Relaxed point defects in AgZnInTe3 (Cm)

Each is one defect in a periodic cell, named by the atoms that it adds and removes. Nearby atoms may have rearranged, and its site needn't be the most stable one. Unless it was free, the lattice is the bulk crystal's, which may come from another functional.

One Te vacancy (Ag8In8Te23Zn8, charge +2), loosely relaxed in r2SCAN+rVV10:
47
Lattice="2.729 8.8944 -5.753 2.729 -8.8944 -5.753 -12.095 0 -5.7173" pbc="T T T"
Zn -3.166 -0.002 -15.234
In -5.929 -2.218 -13.479
In -5.923 2.211 -13.478
In 2.09 -0.001 -12.714
Te -6.61 -4.447 -11.88
Te -6.579 -0.003 -11.862
Te -6.608 4.436 -11.877
Te 0.792 -2.281 -11.802
Te 0.792 2.275 -11.798
Ag -9.308 -0.004 -11.533
Ag -9.325 -4.449 -11.419
Ag -1.988 -2.287 -11.433
Ag -1.989 2.286 -11.432
Ag -9.323 4.445 -11.416
Te 4.708 -2.215 -10.102
Te -2.685 -0.002 -10.091
Te 4.713 2.209 -10.102
Te -2.725 -4.544 -10.028
Te -2.727 4.542 -10.027
Zn -5.298 -4.44 -9.602
Zn -5.22 -0.002 -9.593
Zn -5.299 4.436 -9.596
Zn 2.179 -2.267 -9.503
Zn 2.185 2.26 -9.5
Te -5.914 -2.207 -8.294
Te 1.561 -0.003 -8.259
Te -5.915 2.201 -8.292
Te -5.868 -6.644 -8.201
Te 1.582 -4.464 -8.18
Te 1.586 4.459 -8.179
Te -5.874 6.642 -8.199
In -1.16 -4.462 -7.756
In -1.183 -0.003 -7.787
In -1.156 4.456 -7.76
In -8.648 -2.265 -7.738
In -8.648 2.253 -7.739
Te -9.385 -0.005 -6.181
Ag -4.461 -2.658 -6.095
Te -1.81 -2.226 -6.134
Te -1.81 2.221 -6.135
Ag -4.46 2.651 -6.093
Te 2.023 -2.198 -4.363
Te 2.023 2.192 -4.365
Zn -0.495 -2.338 -3.833
Zn -0.494 2.336 -3.835
Te -1.103 0 -2.677
Ag -0.093 -0.003 -0.094

One Te vacancy (Ag8In8Te23Zn8, charge -2), relaxed in r2SCAN+rVV10:
47
Lattice="2.729 8.8944 -5.753 2.729 -8.8944 -5.753 -12.095 0 -5.7173" pbc="T T T"
Te -7.206 -2.221 -15.631
Te -7.193 2.215 -15.602
Zn -2.502 -0.004 -15.23
In -6.166 -1.578 -12.874
In -6.12 1.576 -12.848
Te -6.497 -4.419 -11.962
Te -6.488 4.419 -11.957
Te 0.852 -2.222 -11.917
Te 0.859 2.221 -11.915
Ag -1.933 -2.238 -11.65
Ag -1.926 2.243 -11.649
Ag -9.213 -4.603 -11.515
Ag 5.42 0.005 -11.452
Ag -9.205 4.593 -11.527
Te -2.719 -4.426 -10.125
Te -2.644 0.003 -10.126
Te -2.725 4.428 -10.122
Zn 2.347 -2.26 -9.688
Zn 2.357 2.255 -9.687
Zn -5.31 -4.635 -9.633
Zn -5.314 4.641 -9.62
Zn -5.027 0.001 -9.15
Te 1.585 -0.001 -8.398
Te 1.586 -4.438 -8.267
Te -5.902 -2.292 -8.315
Te -5.901 2.292 -8.313
Te 1.585 4.435 -8.273
Te -6.057 -6.724 -8.246
Te -6.075 6.729 -8.239
In -1.182 -4.472 -7.833
In -1.151 0 -7.779
In -1.182 4.472 -7.833
In -8.661 -2.204 -7.687
In -8.66 2.201 -7.685
Te -1.872 -2.243 -6.161
Te -1.869 2.243 -6.16
Te -9.326 -0.002 -6.092
Ag -4.654 -2.251 -5.821
Ag 2.243 -0.002 -5.751
Ag -4.651 2.251 -5.82
Te 2.052 -2.322 -4.394
Te -5.41 -0.001 -4.386
Te 2.055 2.319 -4.394
Zn -0.503 -2.233 -3.845
Zn -0.5 2.234 -3.844
Te -1.136 0.001 -2.506
In -3.911 -0.001 -2.063

One Te vacancy (Ag8In8Te23Zn8, charge +1, atomic moments summing to 0.6 μB), relaxed in r2SCAN+rVV10:
47
Lattice="2.729 8.8944 -5.753 2.729 -8.8944 -5.753 -12.095 0 -5.7173" pbc="T T T"
Zn -3.169 -0.003 -15.256
In -5.947 -2.225 -13.477
In -5.944 2.217 -13.475
In 2.479 -0.006 -12.031
Te -6.591 -4.471 -11.881
Te -6.599 -0.003 -11.858
Te -6.59 4.463 -11.879
Te 0.707 -2.296 -11.846
Te 0.71 2.285 -11.846
Ag -9.309 -4.503 -11.449
Ag -2.039 -2.313 -11.429
Ag -2.035 2.306 -11.429
Ag -9.308 4.503 -11.449
Te 4.667 -2.21 -10.08
Te -2.688 -0.003 -10.101
Te 4.67 2.211 -10.077
Te -2.716 -4.57 -10.015
Te -2.715 4.563 -10.018
Zn -5.275 -4.455 -9.597
Zn 2.071 -2.342 -9.571
Zn -5.216 -0.002 -9.598
Zn 2.074 2.338 -9.571
Zn -5.273 4.445 -9.596
Te -5.89 -2.212 -8.291
Te 1.553 -0.001 -8.319
Te -5.888 2.204 -8.286
Te -5.892 -6.657 -8.21
Te 1.576 -4.519 -8.194
Te 1.578 4.514 -8.194
Te -5.894 6.649 -8.211
In -8.634 -2.259 -7.785
In -1.175 -0.004 -7.795
In -8.633 2.254 -7.784
In -1.165 -4.507 -7.722
In -1.164 4.499 -7.724
Te -1.774 -2.225 -6.154
Te -9.383 -0.003 -6.213
Te -1.77 2.219 -6.155
Ag -4.423 -2.655 -6.091
Ag -4.418 2.651 -6.087
Ag 2.741 -0.001 -5.854
Te 2.046 -2.231 -4.415
Te 2.048 2.23 -4.414
Zn -0.469 -2.253 -3.826
Zn -0.468 2.249 -3.825
Te -1.231 -0.002 -2.749
Ag -0.086 0.002 -0.145

One Te vacancy (Ag8In8Te23Zn8, charge -1, atomic moments summing to 0.6 μB), relaxed in r2SCAN+rVV10:
47
Lattice="2.729 8.8944 -5.753 2.729 -8.8944 -5.753 -12.095 0 -5.7173" pbc="T T T"
Te -7.258 -2.24 -15.719
Te -7.258 2.24 -15.712
In -6.021 -1.547 -13.197
In -6.013 1.545 -13.192
Te -6.484 -4.271 -11.96
Te -6.484 4.27 -11.96
Te 0.83 -2.22 -11.895
Te 0.832 2.217 -11.894
Ag -1.946 -2.236 -11.6
Ag -1.945 2.244 -11.604
Ag -9.184 -4.531 -11.532
Ag 5.444 0.002 -11.475
Ag -9.183 4.527 -11.532
Te -2.712 -4.43 -10.099
Te -2.658 0.004 -10.093
Te -2.716 4.433 -10.098
Zn -5.301 -4.557 -9.63
Zn 2.286 -2.266 -9.646
Zn 2.286 2.263 -9.643
Zn -5.305 4.56 -9.627
Zn -5.003 0.001 -9.043
Te -5.983 -6.715 -8.271
Te 1.564 -4.448 -8.25
Te -5.921 -2.291 -8.269
Te 1.6 -0.002 -8.349
Te -5.922 2.292 -8.267
Te -5.986 6.717 -8.266
Te 1.563 4.446 -8.25
In -1.2 -4.471 -7.791
In -1.147 -0.001 -7.757
In -1.201 4.467 -7.791
In -8.684 -2.271 -7.654
In -8.684 2.269 -7.653
Te -1.878 -2.236 -6.147
Te -9.323 -0.002 -6.096
Te -1.878 2.233 -6.146
Ag -4.645 -2.253 -5.801
Ag -4.644 2.253 -5.8
Ag 2.217 -0.003 -5.694
Te 2.032 -2.326 -4.354
Te -5.381 0 -4.378
Te 2.035 2.322 -4.354
Zn -0.527 -2.232 -3.833
Zn -7.927 -0.001 -3.779
Zn -0.525 2.231 -3.834
Te -1.149 0 -2.507
In -3.916 -0.002 -2.034

One Zn vacancy (Ag8In8Te24Zn7, charge -2), relaxed in r2SCAN+rVV10:
47
Lattice="2.729 8.8944 -5.753 2.729 -8.8944 -5.753 -12.095 0 -5.7173" pbc="T T T"
In -5.789 -2.282 -13.459
In -5.793 2.287 -13.456
Te 0.834 -2.192 -11.895
Te -6.554 0.001 -11.881
Te 0.833 2.192 -11.897
Te -6.565 -4.475 -11.834
Te -6.562 4.479 -11.829
Ag -1.969 -2.245 -11.606
Ag -1.97 2.255 -11.612
Ag -9.319 -4.49 -11.489
Ag -9.306 0.001 -11.481
Ag -9.318 4.493 -11.487
Te -2.708 -4.444 -10.087
Te 4.752 -2.183 -10.063
Te -2.685 0.005 -10.108
Te 4.75 2.188 -10.062
Te -2.703 4.454 -10.091
Zn 2.193 -2.221 -9.603
Zn -5.249 0.002 -9.552
Zn 2.191 2.223 -9.604
Zn -5.273 -4.502 -9.453
Zn -5.263 4.504 -9.447
Te -5.858 -6.784 -8.338
Te 1.532 -4.443 -8.252
Te 1.532 4.445 -8.252
Te -5.853 6.786 -8.337
Te -5.878 -2.218 -8.22
Te 1.53 0.001 -8.245
Te -5.877 2.221 -8.217
In -1.241 -4.458 -7.752
In -1.239 0.002 -7.76
In -1.24 4.459 -7.751
In -8.647 -2.128 -7.671
In -8.645 2.129 -7.67
Te -1.925 -2.22 -6.108
Te -1.923 2.222 -6.106
Te -9.102 0.002 -5.926
Ag -4.692 -2.088 -5.685
Ag -11.856 0.005 -5.746
Ag -4.692 2.104 -5.681
Te 2.015 -2.242 -4.337
Te 2.018 2.244 -4.335
Te -5.698 0.007 -4.238
Zn -0.537 -2.201 -3.813
Zn -0.534 2.205 -3.813
Te -1.146 0.002 -2.439
In -3.957 -0.001 -2.168

One Zn vacancy (Ag8In8Te24Zn7, charge -1, atomic moments summing to 0.7 μB), relaxed in r2SCAN+rVV10:
47
Lattice="2.729 8.8944 -5.753 2.729 -8.8944 -5.753 -12.095 0 -5.7173" pbc="T T T"
In -5.805 -2.272 -13.461
In -5.806 2.275 -13.459
Te 0.829 -2.195 -11.893
Te -6.559 0.001 -11.88
Te 0.83 2.2 -11.893
Te -6.573 -4.47 -11.845
Te -6.572 4.472 -11.843
Ag -1.975 -2.258 -11.594
Ag -1.975 2.269 -11.601
Ag -9.328 -4.485 -11.489
Ag -9.311 0.002 -11.482
Ag -9.327 4.487 -11.487
Te -2.71 -4.483 -10.093
Te 4.759 -2.183 -10.073
Te -2.675 0.006 -10.106
Te 4.758 2.188 -10.072
Te -2.709 4.49 -10.092
Zn 2.203 -2.22 -9.6
Zn -5.246 0.001 -9.566
Zn 2.202 2.223 -9.6
Zn -5.284 -4.49 -9.474
Zn -5.282 4.49 -9.472
Te -5.856 -6.763 -8.325
Te 1.539 -4.438 -8.254
Te 1.542 4.443 -8.253
Te -5.854 6.762 -8.321
Te -5.872 -2.214 -8.219
Te 1.544 0.001 -8.248
Te -5.871 2.214 -8.216
In -1.215 0.004 -7.753
In -1.224 -4.453 -7.743
In -8.649 -2.129 -7.67
In -8.649 2.131 -7.668
In -1.222 4.462 -7.744
Te -1.921 -2.214 -6.108
Te -1.919 2.223 -6.108
Te -9.115 0 -5.931
Ag -11.868 0.004 -5.754
Ag -4.693 -2.065 -5.688
Ag -4.691 2.07 -5.685
Te 2.023 -2.239 -4.336
Te 2.025 2.241 -4.333
Te -5.739 0.002 -4.209
Zn -0.525 -2.205 -3.81
Zn -0.525 2.21 -3.81
Te -1.148 0.002 -2.452
In -3.947 0.003 -2.14

One In vacancy (Ag8In7Te24Zn8, charge -3), relaxed in r2SCAN+rVV10:
47
Lattice="2.729 8.8944 -5.753 2.729 -8.8944 -5.753 -12.095 0 -5.7173" pbc="T T T"
In -5.872 -2.238 -13.531
In -5.869 2.237 -13.532
Te 0.933 -1.996 -11.981
Te 0.935 1.992 -11.98
Te -6.555 0.001 -11.862
Te -6.567 -4.453 -11.848
Te -6.569 4.45 -11.849
Ag -9.348 -4.506 -11.499
Ag -1.759 -2.25 -11.499
Ag -9.334 0.001 -11.495
Ag -1.757 2.253 -11.502
Ag -9.349 4.509 -11.5
Te -2.641 -4.454 -10.06
Te 4.663 -2.173 -10.088
Te -2.665 0.001 -10.087
Te 4.663 2.174 -10.087
Te -2.642 4.453 -10.06
Zn 2.026 -2.29 -9.651
Zn 2.026 2.286 -9.649
Zn -5.185 -4.472 -9.529
Zn -5.206 -0.002 -9.539
Zn -5.187 4.468 -9.53
Te 1.513 -4.495 -8.257
Te 1.522 -0.002 -8.255
Te 1.51 4.492 -8.258
Te -5.834 -6.704 -8.22
Te -5.858 -2.227 -8.2
Te -5.855 2.224 -8.197
Te -5.835 6.7 -8.221
In -8.63 -2.203 -7.738
In -1.227 -0.002 -7.71
In -8.626 2.199 -7.734
In -1.249 -4.587 -7.631
In -1.251 4.581 -7.629
Te -1.898 -2.251 -6.117
Te -9.348 -0.002 -6.087
Te -1.895 2.246 -6.113
Ag -4.692 -2.064 -5.669
Ag -4.691 2.061 -5.663
Te 1.98 -2.247 -4.351
Te 1.987 2.248 -4.348
Te -5.202 -0.003 -3.968
Zn -7.724 -0.006 -3.926
Zn -0.586 -2.056 -3.735
Zn -0.576 2.055 -3.733
Te -1.538 0.001 -2.51
Ag -0.059 0.002 -0.216

One In vacancy (Ag8In7Te24Zn8, charge -2, atomic moments summing to 0.7 μB), relaxed in r2SCAN+rVV10:
47
Lattice="2.729 8.8944 -5.753 2.729 -8.8944 -5.753 -12.095 0 -5.7173" pbc="T T T"
In -5.884 -2.234 -13.54
In -5.883 2.228 -13.54
Te 0.918 -2 -11.979
Te 0.92 2.001 -11.975
Te -6.571 -4.445 -11.852
Te -6.562 -0.003 -11.871
Te -6.57 4.44 -11.852
Ag -9.35 -4.499 -11.497
Ag -1.769 -2.278 -11.489
Ag -9.333 0 -11.495
Ag -1.77 2.273 -11.489
Ag -9.347 4.501 -11.496
Te -2.637 -4.515 -10.055
Te 4.662 -2.175 -10.102
Te -2.667 -0.003 -10.1
Te 4.663 2.178 -10.101
Te -2.638 4.511 -10.06
Zn 2.035 -2.276 -9.644
Zn -5.212 -0.004 -9.561
Zn 2.037 2.278 -9.642
Zn -5.196 -4.477 -9.538
Zn -5.194 4.466 -9.538
Te 1.525 -4.487 -8.265
Te 1.528 0 -8.255
Te 1.523 4.488 -8.262
Te -5.835 -6.7 -8.214
Te -5.856 -2.226 -8.208
Te -5.857 2.214 -8.205
Te -5.834 6.692 -8.217
In -8.639 -2.21 -7.738
In -1.215 0 -7.725
In -8.639 2.205 -7.738
In -1.222 -4.582 -7.617
In -1.225 4.582 -7.622
Te -1.896 -2.24 -6.117
Te -9.339 -0.003 -6.088
Te -1.892 2.241 -6.117
Ag -4.695 -2.029 -5.68
Ag -4.687 2.034 -5.68
Te 1.979 -2.243 -4.352
Te 1.982 2.243 -4.354
Zn -7.751 -0.004 -3.904
Te -5.194 0.001 -3.911
Zn -0.578 -2.055 -3.728
Zn -0.573 2.055 -3.728
Te -1.53 0.001 -2.502
Ag -0.051 0.002 -0.203

One interstitial Te atom (Ag8In8Te25Zn8, charge -2), loosely relaxed in r2SCAN+rVV10:
49
Lattice="2.729 8.8944 -5.753 2.729 -8.8944 -5.753 -12.095 0 -5.7173" pbc="T T T"
Te -2.995 -2.075 -13.693
In -5.798 -2.222 -13.441
In -7.815 2.389 -12.94
Te -5.13 3.622 -12.849
Te 0.968 -2.213 -11.864
Te -6.509 -4.434 -11.822
Te -6.429 -0.094 -11.822
Ag -1.844 2.259 -11.663
Ag -9.283 -4.568 -11.452
Ag -9.185 -0.114 -11.431
Ag -1.713 -2.071 -11.266
Te -6.981 5.257 -11.149
Te -2.521 -4.431 -10.152
Te -9.893 -6.861 -10.135
Te -2.745 4.381 -10.052
Te 4.705 -2.259 -10.02
Te -2.586 0.171 -10.017
Zn 2.403 2.172 -9.789
Zn -5.054 -4.455 -9.571
Zn -5.152 0 -9.566
Zn 2.19 -2.174 -9.48
Zn -5.259 4.589 -9.31
Te -5.662 -6.729 -8.433
Te 1.496 4.417 -8.404
Te -5.658 -2.201 -8.253
Te 1.614 -4.436 -8.222
Te 1.602 0.045 -8.216
Te -5.838 2.231 -8.237
In -1.13 -4.457 -7.784
In -8.434 -2.519 -7.797
In -1.226 4.441 -7.78
In -1.133 0.031 -7.7
In -8.58 2.231 -7.645
Te -1.845 -6.682 -6.198
Te -1.83 -2.245 -6.15
Te -9.173 -0.096 -6.249
Te -1.83 2.24 -6.07
Ag -11.915 -0.173 -5.819
Ag -4.589 2.173 -5.785
Ag 2.494 4.321 -5.813
Ag -4.582 -2.343 -5.723
Te -5.356 -0.066 -4.39
Te 2.036 -2.326 -4.331
Te 1.986 2.105 -4.243
Zn -7.939 -0.113 -3.909
Zn -0.508 -2.238 -3.838
Zn -0.536 2.211 -3.744
Te -1.163 -0.049 -2.512
In -3.91 -0.021 -2.056

One interstitial Te atom (Ag8In8Te25Zn8, charge -1, atomic moments summing to 0.6 μB), loosely relaxed in r2SCAN+rVV10:
49
Lattice="2.729 8.8944 -5.753 2.729 -8.8944 -5.753 -12.095 0 -5.7173" pbc="T T T"
Te -3.053 -2.054 -13.713
In -5.86 -2.212 -13.5
In -7.466 2.391 -13.013
Te -4.923 3.593 -12.888
Te -6.528 -4.403 -11.807
Te 0.971 -2.199 -11.85
Te -6.584 -0.109 -11.8
Ag -1.882 2.281 -11.559
Ag -9.22 8.662 -11.483
Ag -9.292 -4.613 -11.401
Ag -9.336 -0.135 -11.447
Ag -1.71 -2.036 -11.331
Te -6.913 5.256 -11.2
Te -2.476 -4.38 -10.165
Te 4.795 2.002 -10.126
Te -2.628 0.149 -10.02
Te -2.706 4.446 -10.007
Zn 2.25 2.16 -9.788
Zn -5.005 -4.378 -9.609
Zn -5.19 0.065 -9.575
Zn 2.204 -2.204 -9.469
Zn -5.226 4.604 -9.301
Te -5.502 -6.691 -8.444
Te 1.494 4.373 -8.385
Te -5.675 -2.156 -8.267
Te 1.615 -4.455 -8.188
Te 1.565 0.036 -8.236
Te -5.845 2.268 -8.224
In -1.134 -4.446 -7.768
In -8.444 -2.482 -7.814
In -1.175 0.022 -7.694
In -1.219 4.435 -7.711
In -8.585 2.27 -7.642
Te -1.892 -6.682 -6.228
Te -9.22 -0.046 -6.241
Te -1.829 -2.243 -6.119
Te -1.854 2.222 -6.055
Ag 2.729 4.124 -5.946
Ag -4.576 -2.305 -5.752
Ag -4.615 2.187 -5.761
Te -5.376 -0.058 -4.384
Te 1.999 -2.364 -4.32
Te 2.003 2.1 -4.254
Te 1.967 6.484 -4.339
Zn -7.967 -0.115 -3.929
Zn -0.529 -2.24 -3.783
Zn -0.526 2.221 -3.755
Te -1.145 -0.023 -2.469
In -3.905 -0.019 -2.06

One interstitial Ag atom (Ag9In8Te24Zn8, charge +1), relaxed in r2SCAN+rVV10:
49
Lattice="2.729 8.8944 -5.753 2.729 -8.8944 -5.753 -12.095 0 -5.7173" pbc="T T T"
In -5.922 -2.263 -13.489
In -5.822 2.147 -13.443
Te 0.823 2.221 -11.891
Te -6.639 -4.449 -11.829
Te 0.819 -2.206 -11.828
Te -6.551 -0.04 -11.829
Te -6.442 4.446 -11.791
Ag -9.238 4.447 -11.685
Ag -9.273 0.175 -11.591
Ag -1.927 -2.208 -11.485
Ag -1.914 2.23 -11.504
Ag -9.398 -4.447 -11.341
Te -2.68 -4.448 -10.088
Te -2.689 0.02 -10.077
Te 4.728 2.045 -10.089
Te -2.699 4.447 -10.079
Zn -5.226 -4.447 -9.579
Zn 2.128 2.17 -9.592
Zn 2.198 -2.273 -9.547
Zn -5.218 0.002 -9.521
Zn -5.185 4.448 -9.366
Ag -10.531 -4.447 -8.592
Te 1.521 -0.034 -8.261
Te 1.387 4.445 -8.33
Te -5.83 -6.662 -8.231
Te 1.556 -4.448 -8.166
Te -5.828 -2.232 -8.23
Te -5.895 2.204 -8.194
Te -5.895 6.691 -8.192
In -1.212 -4.449 -7.757
In -8.548 -2.152 -7.693
In -1.229 0.005 -7.744
In -8.652 2.259 -7.734
In -1.363 4.443 -7.675
Te -1.907 -2.225 -6.137
Te -9.281 0.035 -6.076
Te -1.91 2.2 -6.073
Ag -4.643 -2.229 -5.751
Ag -12.003 -0.175 -5.839
Ag -4.656 2.209 -5.734
Te 2.007 2.3 -4.372
Te 2.006 6.593 -4.373
Te 1.998 -2.046 -4.338
Te -5.419 -0.019 -4.324
Zn -0.601 -2.171 -3.837
Zn -7.948 -0.002 -3.768
Zn -0.53 2.271 -3.793
Te -1.209 0.031 -2.508
In -3.96 -0.01 -1.992

One interstitial In atom (Ag8In9Te24Zn8, charge +3), relaxed in r2SCAN+rVV10:
49
Lattice="2.729 8.8944 -5.753 2.729 -8.8944 -5.753 -12.095 0 -5.7173" pbc="T T T"
In -5.887 -2.322 -13.519
In -5.509 2.221 -13.429
Te 0.832 -2.228 -11.85
Te -6.496 -0.006 -11.876
Te -6.484 4.434 -11.867
Te -6.6 -4.487 -11.844
Ag -1.901 -2.2 -11.54
Ag -9.343 -0.069 -11.495
Ag -1.96 2.224 -11.467
Ag -9.306 4.428 -11.523
Ag -9.338 -8.856 -11.428
Ag -9.338 -4.554 -11.415
Te -2.639 -4.414 -10.133
Te -2.697 -0.016 -10.099
Te -2.686 4.458 -10.095
Te 4.678 2.187 -9.872
Zn 1.93 2.199 -9.798
Zn -5.164 -4.386 -9.608
Zn 2.231 -2.399 -9.61
Zn -5.217 -0.01 -9.478
Zn -5.205 4.451 -9.477
Te -5.608 -6.676 -8.307
Te 1.469 -0.059 -8.338
Te 1.466 4.448 -8.337
Te 1.573 -4.513 -8.186
Te -5.87 -2.24 -8.236
Te -5.819 2.219 -8.216
Te -5.87 6.672 -8.225
In -1.198 -4.416 -7.8
In -8.612 -2.154 -7.753
In -1.317 -0.031 -7.718
In -8.526 2.211 -7.674
In -1.31 4.434 -7.712
In 3.36 2.165 -7.187
Te -1.978 -6.693 -6.297
Te -1.893 -2.262 -6.097
Te -9.33 0.015 -6.086
Te -1.922 2.201 -6.119
Ag -4.626 -2.26 -5.805
Ag -4.658 2.215 -5.725
Te 2.017 -2.274 -4.382
Te -5.378 -0.053 -4.387
Te 2.03 6.641 -4.406
Te 1.974 2.197 -4.28
Zn -0.514 -2.113 -3.842
Zn -7.899 -0.077 -3.846
Zn -0.643 2.202 -3.834
Te -1.164 0.019 -2.44
In -3.934 -0.076 -2.057

Te in place of one Ag atom (Ag7In8Te25Zn8, charge +3), relaxed in r2SCAN+rVV10:
48
Lattice="2.729 8.8944 -5.753 2.729 -8.8944 -5.753 -12.095 0 -5.7173" pbc="T T T"
Zn -2.467 -0.001 -15.234
In -5.781 -2.205 -13.353
In -5.783 2.204 -13.355
Te 0.798 -2.244 -11.892
Te 0.8 2.235 -11.889
Te -6.547 -4.453 -11.841
Te -6.607 0 -11.827
Te -6.547 4.451 -11.84
Ag -9.278 -4.399 -11.565
Ag -9.278 4.396 -11.568
Ag -1.941 -2.24 -11.486
Ag -9.345 -0.002 -11.467
Ag -1.941 2.24 -11.486
Te 5.347 -0.002 -11.306
Te -2.677 -4.475 -10.091
Te -2.676 -0.001 -10.098
Te -2.674 4.473 -10.089
Zn 2.01 -2.19 -9.575
Zn 2.008 2.182 -9.572
Zn -5.199 -4.439 -9.536
Zn -5.204 -0.004 -9.549
Zn -5.196 4.436 -9.536
Te 1.52 -4.423 -8.252
Te 1.521 4.417 -8.253
Te -5.824 -6.665 -8.234
Te -5.821 -2.222 -8.236
Te 1.543 -0.005 -8.216
Te -5.813 2.218 -8.236
Te -5.824 6.663 -8.236
In -8.565 -2.306 -7.792
In -1.226 -0.003 -7.765
In -8.557 2.309 -7.796
In -1.241 -4.434 -7.749
In -1.24 4.425 -7.748
Te -9.074 0.004 -6.183
Te -1.897 -2.209 -6.12
Te -1.896 2.203 -6.116
Ag -4.629 -2.21 -5.769
Ag -4.629 2.205 -5.763
Te 2.002 -2.246 -4.366
Te 2.004 2.244 -4.367
Te -5.408 -0.004 -4.343
Te 1.926 -6.469 -4.227
Te 1.93 6.466 -4.225
Zn -0.536 -2.336 -3.861
Zn -0.533 2.33 -3.857
Te -1.268 -0.005 -2.679
In -4.042 -0.004 -1.964

Te in place of one Ag atom (Ag7In8Te25Zn8, charge +1), loosely relaxed in r2SCAN+rVV10:
48
Lattice="2.729 8.8944 -5.753 2.729 -8.8944 -5.753 -12.095 0 -5.7173" pbc="T T T"
In -5.737 -2.228 -13.324
In -5.735 2.229 -13.322
Te -6.507 -4.507 -11.855
Te 0.845 -2.205 -11.871
Te 0.845 2.201 -11.873
Te -6.509 4.505 -11.854
Te -6.576 0.001 -11.819
Ag -9.237 -4.499 -11.556
Ag -9.241 4.49 -11.557
Ag -1.901 -2.218 -11.528
Ag -9.34 -0.001 -11.463
Ag -1.901 2.214 -11.527
Te 4.593 0 -11.136
Te -2.665 -4.457 -10.131
Te -10.011 -2.289 -10.101
Te -2.658 -0.002 -10.099
Te -10.013 2.283 -10.099
Te -2.663 4.453 -10.127
Te 4.617 -2.486 -9.823
Te 4.618 2.483 -9.818
Zn -5.19 -4.458 -9.545
Zn 1.995 -2.275 -9.492
Zn -5.184 -0.001 -9.539
Zn 1.996 2.265 -9.494
Zn -5.19 4.458 -9.545
Te -5.794 -6.708 -8.271
Te -5.795 6.707 -8.272
Te 1.487 -4.518 -8.215
Te -5.794 -2.235 -8.249
Te 1.529 -0.004 -8.218
Te -5.791 2.233 -8.25
Te 1.488 4.51 -8.218
In -1.272 -4.481 -7.765
In -8.526 -2.181 -7.758
In -8.522 2.179 -7.759
In -1.269 4.477 -7.761
In -1.228 -0.001 -7.746
Te -9.332 0.001 -6.212
Te -1.884 -2.249 -6.148
Te -1.881 2.246 -6.145
Ag -4.624 -2.204 -5.766
Ag -4.621 2.2 -5.766
Te -5.395 -0.002 -4.34
Zn -7.959 -0.001 -3.958
Zn -0.469 -2.313 -3.92
Zn -0.469 2.302 -3.913
Te -1.175 -0.007 -2.774
In -3.9 -0.003 -2.022

Te in place of one Ag atom (Ag7In8Te25Zn8, charge +2, atomic moments summing to 0.6 μB), loosely relaxed in r2SCAN+rVV10:
48
Lattice="2.729 8.8944 -5.753 2.729 -8.8944 -5.753 -12.095 0 -5.7173" pbc="T T T"
In -5.759 -2.236 -13.309
In -5.761 2.237 -13.31
Te 0.83 -2.206 -11.89
Te 0.83 2.199 -11.891
Te -6.53 -4.506 -11.84
Te -6.597 0.001 -11.823
Te -6.532 4.505 -11.84
Ag -9.262 -4.451 -11.577
Ag -9.264 4.449 -11.578
Ag -1.915 -2.232 -11.509
Ag -9.351 -0.002 -11.459
Ag -1.915 2.228 -11.509
Te 5.049 -0.002 -11.082
Te -2.666 -4.476 -10.12
Te -2.662 -0.003 -10.109
Te -2.665 4.472 -10.118
Te 4.621 -2.493 -9.855
Te 4.619 2.49 -9.856
Zn -5.187 -0.002 -9.555
Zn -5.188 -4.461 -9.543
Zn 1.979 -2.236 -9.528
Zn 1.978 2.23 -9.529
Zn -5.188 4.459 -9.543
Te -5.796 -2.232 -8.257
Te -5.793 2.23 -8.257
Te -5.817 -6.688 -8.249
Te 1.494 -4.486 -8.245
Te 1.529 -0.003 -8.214
Te 1.492 4.478 -8.244
Te -5.816 6.687 -8.25
In -1.264 -4.467 -7.758
In -8.533 -2.241 -7.793
In -1.237 -0.003 -7.761
In -8.531 2.241 -7.794
In -1.264 4.46 -7.757
Te -9.191 0.001 -6.216
Te -1.894 -2.233 -6.148
Te -1.893 2.227 -6.145
Ag -4.626 -2.197 -5.779
Ag -4.626 2.192 -5.777
Te 2.032 -2.279 -4.384
Te 2.034 2.276 -4.385
Te -5.408 -0.004 -4.345
Zn -0.522 -2.299 -3.899
Zn -0.518 2.287 -3.896
Zn -7.955 0 -3.847
Te -1.187 -0.007 -2.712
In -3.927 -0.003 -2.026

Te in place of one Zn atom (Ag8In8Te25Zn7, charge +1, atomic moments summing to 0.6 μB), relaxed in r2SCAN+rVV10:
48
Lattice="2.729 8.8944 -5.753 2.729 -8.8944 -5.753 -12.095 0 -5.7173" pbc="T T T"
Te -2.082 0.001 -14.408
In -6.06 -2.26 -13.518
In -6.06 2.254 -13.517
Te -6.659 -4.49 -11.89
Te 0.831 -2.206 -11.891
Te -6.588 -0.003 -11.897
Te 0.832 2.202 -11.891
Te -6.657 4.486 -11.891
Ag -9.325 0.001 -11.496
Ag -1.888 -2.275 -11.433
Ag -1.888 2.278 -11.431
Te -2.698 -4.501 -10.051
Te -2.691 0.001 -10.119
Te -2.699 4.502 -10.045
Zn -5.258 -4.292 -9.678
Zn -5.26 4.292 -9.674
Zn 2.141 -2.201 -9.57
Zn -5.236 -0.002 -9.603
Zn 2.144 2.196 -9.571
Te 1.531 -4.449 -8.291
Te -5.909 -2.168 -8.274
Te -5.91 2.165 -8.275
Te 1.534 4.444 -8.293
Te 1.527 -0.002 -8.236
Te -6.011 -6.259 -8.051
Te -6.013 6.258 -8.051
In -1.225 -0.003 -7.779
In -1.202 -4.459 -7.733
In -8.668 -2.16 -7.738
In -8.667 2.155 -7.735
In -1.199 4.455 -7.731
Te -1.887 -2.22 -6.135
Te -1.885 2.216 -6.134
Te -9.153 -0.003 -5.997
Ag -4.626 -2.307 -5.874
Ag -4.624 2.305 -5.877
Ag 2.691 -4.467 -5.798
Ag 2.694 4.463 -5.799
Ag -11.88 -0.004 -5.749
Te 1.943 -6.71 -4.417
Te 2.002 -2.23 -4.377
Te -5.147 0.001 -4.404
Te 2.002 2.229 -4.374
Te 1.941 6.703 -4.417
Zn -0.53 -2.228 -3.844
Zn -0.53 2.226 -3.842
Te -1.053 -0.002 -2.491
In -3.767 -0.003 -1.944
